Relaxed crystal structures

VMo5 (Cmmm), relaxed in r2SCAN:
{"group": "Cmmm", "cell": {"a": 4.418, "b": 9.369, "c": 4.413}, "sites": [["V", "2a", 0, 0, 0], ["Mo", "2c", 0.5, 0, 0.5], ["Mo", "4i", 0, 0.3333, 0], ["Mo", "4j", 0, 0.1654, 0.5]]}

TaMo5 (Cmmm), relaxed in r2SCAN:
{"group": "Cmmm", "cell": {"a": 4.484, "b": 9.523, "c": 4.487}, "sites": [["Ta", "2a", 0, 0, 0], ["Mo", "2c", 0.5, 0, 0.5], ["Mo", "4i", 0, 0.331, 0], ["Mo", "4j", 0, 0.1682, 0.5]]}

TaMo5 (C2/m), relaxed in r2SCAN:
{"group": "C2/m", "cell": {"a": 10.034, "b": 3.172, "c": 6.347, "beta": 108.4}, "sites": [["Ta", "2a", 0, 0, 0], ["Mo", "2c", 0, 0, 0.5], ["Mo", "4i", 0.3309, 0, 0.6626], ["Mo", "4i", 0.3319, 0, 0.1691]]}

W5Re (Cmmm), relaxed in r2SCAN:
{"group": "Cmmm", "cell": {"a": 4.462, "b": 9.474, "c": 4.463}, "sites": [["Re", "2a", 0, 0, 0], ["W", "2c", 0.5, 0, 0.5], ["W", "4i", 0, 0.3333, 0], ["W", "4j", 0, 0.1671, 0.5]]}

TaW5 (Cmmm), relaxed in revTPSS:
{"group": "Cmmm", "cell": {"a": 4.481, "b": 9.516, "c": 4.481}, "sites": [["Ta", "2a", 0, 0, 0], ["W", "2c", 0.5, 0, 0.5], ["W", "4i", 0, 0.3315, 0], ["W", "4j", 0, 0.1678, 0.5]]}
